Relaxed surfaces of InTeBi (P-3m1)

Miller indices refer to the conventional cell with roughly a = 4.3 Å, c = 13.2 Å. A slab's termination, or an adsorbate's site, needn't be the most stable one. Unless it was free, the lattice is the bulk crystal's, which may come from another functional.

A (01-13) slab (6 Bi, 6 In and 6 Te atoms), relaxed in r2SCAN+rVV10:
18
Lattice="4.3346 0 0 -2.1673 17.5339 0 0 0 22.2636" pbc="T T F"
Te -0.001 0.34 7.426
Bi 2.163 7.561 7.786
In -0.001 16.244 8.298
Te 2.165 12.075 8.905
Bi -0.004 6.004 9.281
In -0.002 13.685 9.468
Bi 0.002 8.942 9.904
Te 2.169 3.003 10.036
In 0.002 1.121 10.245
In 2.166 16.412 12.019
Te -0.002 14.53 12.228
Bi 2.165 8.592 12.36
In 2.169 3.849 12.796
Bi 2.171 11.53 12.982
Te 0.002 5.458 13.358
In 2.168 1.29 13.966
Bi 0.004 9.973 14.478
Te 2.168 17.194 14.837

A (01-13) slab (6 Bi, 6 In and 6 Te atoms), relaxed in r2SCAN+rVV10:
18
Lattice="4.3346 0 0 -2.1673 17.5339 0 0 0 22.2636" pbc="T T F"
Te -0.025 0.415 7.435
Bi 1.561 7.328 7.806
In -0.025 16.242 8.148
Te 2.174 12.118 8.762
In 0.01 13.702 9.36
Bi -0.599 6.184 9.567
Bi 0.204 9.058 9.929
Te 2.095 2.975 10.139
In -0.064 1.126 10.271
In 2.231 16.408 11.993
Te 0.072 14.559 12.125
Bi 1.963 8.476 12.334
Bi 2.766 11.35 12.697
In 2.158 3.832 12.904
Te -0.006 5.416 13.501
In 2.192 1.292 14.116
Bi 0.607 10.206 14.458
Te 2.193 17.119 14.828

A (01-13) slab with O added as an adsorbate (12 Bi, 12 In, 1 O and 12 Te atoms), relaxed in r2SCAN+rVV10 with the first 18 atoms held:
37
Lattice="8.6692 0 0 -2.1673 17.5339 0 0 0 22.2636" pbc="T T F"
Te -0.025 0.415 6.185
Te 4.309 0.415 6.185
Bi 1.561 7.328 6.556
Bi 5.895 7.328 6.556
In -0.025 16.242 6.898
In 4.31 16.242 6.898
Te 2.174 12.118 7.512
Te 6.508 12.118 7.512
In 0.01 13.702 8.11
In 4.344 13.702 8.11
Bi -0.599 6.184 8.317
Bi 3.735 6.184 8.317
Bi 0.204 9.058 8.679
Bi 4.539 9.058 8.679
Te 2.095 2.975 8.889
Te 6.43 2.975 8.889
In -0.064 1.126 9.021
In 4.271 1.126 9.021
In 2.228 16.41 10.746
In 6.517 16.402 10.744
Te 4.376 14.536 10.886
Te 0.051 14.587 10.873
Bi 1.885 8.296 11.111
Bi 6.385 8.544 11.101
Bi 2.695 11.213 11.403
Bi 6.922 11.5 11.484
In 2.181 3.845 11.646
In 6.512 3.843 11.641
Te 4.354 5.438 12.225
Te 0.015 5.397 12.31
O 0.363 8.68 12.581
In 2.245 1.315 12.882
In 6.564 1.311 12.874
Bi 4.862 10.145 13.211
Bi 0.45 10.617 13.382
Te -2.098 17.136 13.571
Te 2.233 17.126 13.584

A (01-13) slab with O added as an adsorbate (12 Bi, 12 In, 1 O and 12 Te atoms), relaxed in r2SCAN+rVV10 with the first 18 atoms held:
37
Lattice="8.6692 0 0 -2.1673 17.5339 0 0 0 22.2636" pbc="T T F"
Te -0.025 0.415 6.185
Te 4.309 0.415 6.185
Bi 1.561 7.328 6.556
Bi 5.895 7.328 6.556
In -0.025 16.242 6.898
In 4.31 16.242 6.898
Te 2.174 12.118 7.512
Te 6.508 12.118 7.512
In 0.01 13.702 8.11
In 4.344 13.702 8.11
Bi -0.599 6.184 8.317
Bi 3.735 6.184 8.317
Bi 0.204 9.058 8.679
Bi 4.539 9.058 8.679
Te 2.095 2.975 8.889
Te 6.43 2.975 8.889
In -0.064 1.126 9.021
In 4.271 1.126 9.021
In 6.519 16.394 10.734
Te 0.078 14.629 10.846
Te 4.311 14.623 10.848
In 2.185 16.57 10.956
Bi 1.915 8.417 11.105
Bi 6.337 8.511 11.072
Bi 2.775 11.248 11.516
Bi 7.094 11.365 11.528
In 2.36 3.62 11.661
In 6.323 3.608 11.672
Te 4.349 5.462 12.136
Te 0.014 4.42 13.142
In 1.874 1.319 13.185
In 6.859 1.322 13.201
Bi 0.581 10.142 13.249
Bi 4.959 10.118 13.257
Te 6.535 16.744 13.586
Te 2.194 17.31 13.748
O 0.018 2.569 13.861

A (01-13) slab with O added as an adsorbate (12 Bi, 12 In, 1 O and 12 Te atoms, net moment 1 μB), relaxed in r2SCAN+rVV10 with the first 18 atoms held:
37
Lattice="8.6692 0 0 -2.1673 17.5339 0 0 0 22.2636" pbc="T T F"
Te -0.025 0.415 6.185
Te 4.309 0.415 6.185
Bi 1.561 7.328 6.556
Bi 5.895 7.328 6.556
In -0.025 16.242 6.898
In 4.31 16.242 6.898
Te 2.174 12.118 7.512
Te 6.508 12.118 7.512
In 0.01 13.702 8.11
In 4.344 13.702 8.11
Bi -0.599 6.184 8.317
Bi 3.735 6.184 8.317
Bi 0.204 9.058 8.679
Bi 4.539 9.058 8.679
Te 2.095 2.975 8.889
Te 6.43 2.975 8.889
In -0.064 1.126 9.021
In 4.271 1.126 9.021
In 6.532 16.488 10.754
Te 0.024 14.616 10.873
Te 4.347 14.613 10.865
In 2.189 16.522 10.873
Bi 1.933 8.012 10.989
Bi 6.267 8.094 10.986
Bi 2.901 11.096 11.201
Bi 7.249 11.044 11.28
In 2.214 3.594 11.779
In 6.614 3.607 11.768
Te 0.114 5.467 12.07
Te 4.428 5.303 12.164
O 0.102 0.174 12.413
Bi 0.793 9.987 13.044
Bi 5.011 9.975 13.031
In 1.769 1.251 13.322
In 7.132 1.273 13.322
Te 2.281 17.388 13.537
Te 0.114 1.472 15.533

A (01-13) slab with S added as an adsorbate (12 Bi, 12 In, 1 S and 12 Te atoms), relaxed in r2SCAN+rVV10 with the first 18 atoms held:
37
Lattice="8.6692 0 0 -2.1673 17.5339 0 0 0 22.2636" pbc="T T F"
Te -0.025 0.415 6.185
Te 4.309 0.415 6.185
Bi 1.561 7.328 6.556
Bi 5.895 7.328 6.556
In -0.025 16.242 6.898
In 4.31 16.242 6.898
Te 2.174 12.118 7.512
Te 6.508 12.118 7.512
In 0.01 13.702 8.11
In 4.344 13.702 8.11
Bi -0.599 6.184 8.317
Bi 3.735 6.184 8.317
Bi 0.204 9.058 8.679
Bi 4.539 9.058 8.679
Te 2.095 2.975 8.889
Te 6.43 2.975 8.889
In -0.064 1.126 9.021
In 4.271 1.126 9.021
In 2.24 16.416 10.755
In 6.516 16.41 10.752
Te 4.382 14.534 10.884
Te 0.053 14.599 10.868
Bi 1.99 8.321 11.076
Bi 6.379 8.569 11.115
Bi 2.776 11.232 11.327
Bi 6.877 11.542 11.423
In 2.208 3.813 11.649
In 6.497 3.81 11.645
Te 4.361 5.441 12.207
Te 0.02 5.302 12.36
In 2.27 1.281 12.881
In 6.546 1.285 12.891
S 0.397 8.661 13.148
Bi 4.88 10.181 13.223
Bi 0.521 11.182 13.386
Te -2.097 17.131 13.577
Te 2.237 17.077 13.607

A (01-13) slab with S added as an adsorbate (12 Bi, 12 In, 1 S and 12 Te atoms), relaxed in r2SCAN+rVV10 with the first 18 atoms held:
37
Lattice="8.6692 0 0 -2.1673 17.5339 0 0 0 22.2636" pbc="T T F"
Te -0.025 0.415 6.185
Te 4.309 0.415 6.185
Bi 1.561 7.328 6.556
Bi 5.895 7.328 6.556
In -0.025 16.242 6.898
In 4.31 16.242 6.898
Te 2.174 12.118 7.512
Te 6.508 12.118 7.512
In 0.01 13.702 8.11
In 4.344 13.702 8.11
Bi -0.599 6.184 8.317
Bi 3.735 6.184 8.317
Bi 0.204 9.058 8.679
Bi 4.539 9.058 8.679
Te 2.095 2.975 8.889
Te 6.43 2.975 8.889
In -0.064 1.126 9.021
In 4.271 1.126 9.021
In 6.519 16.393 10.712
Te 0.076 14.622 10.853
Te 4.311 14.62 10.853
In 2.181 16.562 10.941
Bi 1.931 8.392 11.085
Bi 6.33 8.492 11.074
Bi 2.779 11.229 11.504
Bi 7.131 11.337 11.527
In 2.332 3.608 11.667
In 6.355 3.62 11.674
Te 4.341 5.441 12.131
Te 0.014 4.802 12.999
Bi 0.605 10.097 13.246
In 1.928 1.381 13.282
In 6.785 1.383 13.277
Bi 4.973 10.126 13.253
Te 6.523 16.828 13.536
Te 2.189 17.319 13.75
S 0.017 2.957 14.567

A (01-13) slab (12 Bi, 12 In and 12 Te atoms), relaxed in r2SCAN+rVV10 with the first 18 atoms held:
36
Lattice="8.6692 0 0 -2.1673 17.5339 0 0 0 22.2636" pbc="T T F"
Te -0.025 0.415 6.185
Te 4.309 0.415 6.185
Bi 1.561 7.328 6.556
Bi 5.895 7.328 6.556
In -0.025 16.242 6.898
In 4.31 16.242 6.898
Te 2.174 12.118 7.512
Te 6.508 12.118 7.512
In 0.01 13.702 8.11
In 4.344 13.702 8.11
Bi -0.599 6.184 8.317
Bi 3.735 6.184 8.317
Bi 0.204 9.058 8.679
Bi 4.539 9.058 8.679
Te 2.095 2.975 8.889
Te 6.43 2.975 8.889
In -0.064 1.126 9.021
In 4.271 1.126 9.021
In 2.212 16.412 10.745
In 6.546 16.412 10.745
Te 0.056 14.572 10.878
Te 4.39 14.57 10.879
Bi 1.958 8.492 11.097
Bi 6.299 8.496 11.094
Bi 2.787 11.351 11.45
Bi 7.106 11.361 11.455
In 2.169 3.863 11.645
In 6.503 3.863 11.645
Te 0.006 5.452 12.232
Te 4.341 5.454 12.227
In 2.224 1.335 12.888
In 6.558 1.335 12.886
Bi 0.615 10.233 13.208
Bi 4.949 10.217 13.218
Te -2.113 17.145 13.571
Te 2.222 17.143 13.571
